Relaxed crystal structures

BaPt3Ga5 (Cmcm), relaxed in r2SCAN:
{"group": "Cmcm", "cell": {"a": 4.198, "b": 12.919, "c": 12.93}, "sites": [["Ba", "4c", 0, 0.1713, 0.25], ["Pt", "4c", 0, 0.8863, 0.25], ["Pt", "8f", 0, 0.3885, 0.5321], ["Ga", "4a", 0, 0, 0], ["Ga", "8f", 0, 0.2, 0.5657], ["Ga", "8f", 0, 0.4524, 0.1531]]}

SrNi5As3 (Cmcm), relaxed in r2SCAN:
{"group": "Cmcm", "cell": {"a": 3.728, "b": 12.136, "c": 11.839}, "sites": [["Sr", "4c", 0, 0.165, 0.25], ["Ni", "4a", 0, 0, 0], ["Ni", "8f", 0, 0.1928, 0.5667], ["Ni", "8f", 0, 0.4528, 0.1446], ["As", "4c", 0, 0.8873, 0.25], ["As", "8f", 0, 0.3786, 0.54]]}

BaPt3Al5 (Cmcm), relaxed in r2SCAN:
{"group": "Cmcm", "cell": {"a": 4.166, "b": 12.947, "c": 12.835}, "sites": [["Ba", "4c", 0, 0.1693, 0.25], ["Pt", "4c", 0, 0.8897, 0.25], ["Pt", "8f", 0, 0.388, 0.5335], ["Al", "4a", 0, 0, 0], ["Al", "8f", 0, 0.1986, 0.5614], ["Al", "8f", 0, 0.4475, 0.1491]]}

LaNi5As3 (Cmcm), relaxed in r2SCAN:
{"group": "Cmcm", "cell": {"a": 3.748, "b": 12.063, "c": 11.756}, "sites": [["La", "4c", 0, 0.1652, 0.25], ["Ni", "4a", 0, 0, 0], ["Ni", "8f", 0, 0.1933, 0.5677], ["Ni", "8f", 0, 0.4527, 0.1453], ["As", "4c", 0, 0.8869, 0.25], ["As", "8f", 0, 0.3789, 0.5405]]}
